Relaxed structures from a DFT study of gaseous Mo(PF3)3; name: tris(trifluorophosphine)molybdenum

They can include metastable forms and fragments. An ion may have rearranged or come apart. Learned potentials proposed many of the starting structures.

The neutral form of Mo(PF3)3 (9 F, 1 Mo and 3 P atoms, singlet), relaxed in ωB97X-D3(BJ):
13
pbc="F F F"
Mo 0.825 -1.253 0.178
F 2.515 1.087 -1.339
P 1.138 0.315 -1.319
F 1.129 -0.079 -2.848
F 0.22 1.574 -1.451
F -0.157 -0.036 3.041
P 0.51 0.331 1.658
F -0.343 1.612 1.38
F 1.769 1.074 2.255
F -2.1 0.196 -0.424
P -1.317 -1.149 -0.269
F -1.858 -1.83 -1.587
F -2.333 -1.841 0.723

The cation of Mo(PF3)3 (9 F, 1 Mo and 3 P atoms, charge +1, doublet), relaxed in ωB97X-D3(BJ):
13
pbc="F F F"
Mo 0.151 1.548 -0.037
F -2.642 -0.091 -0.705
P -1.196 0.15 -1.207
F -1.491 0.638 -2.648
F -0.784 -1.314 -1.478
F 0.532 0.132 2.86
P -0.552 0.335 1.778
F -1.042 -1.118 1.607
F -1.72 0.918 2.6
F 3.216 0.365 -0.06
P 1.791 0.04 -0.572
F 2.072 -0.191 -2.072
F 1.665 -1.413 -0.067

The anion of Mo(PF3)3 (9 F, 1 Mo and 3 P atoms, charge -1, doublet), relaxed in ωB97X-D3(BJ):
13
pbc="F F F"
Mo 0.406 1.075 0.979
F -1.11 -1.83 0.318
P -0.794 -0.699 1.385
F -2.304 -0.653 1.949
F -0.31 -1.736 2.519
F 2.902 0.556 -1.177
P 1.855 -0.098 -0.148
F 1.39 -1.21 -1.192
F 2.932 -1.071 0.545
F -2.419 1.789 -0.702
P -0.88 1.309 -0.767
F -1.171 0.163 -1.825
F -0.497 2.407 -1.884
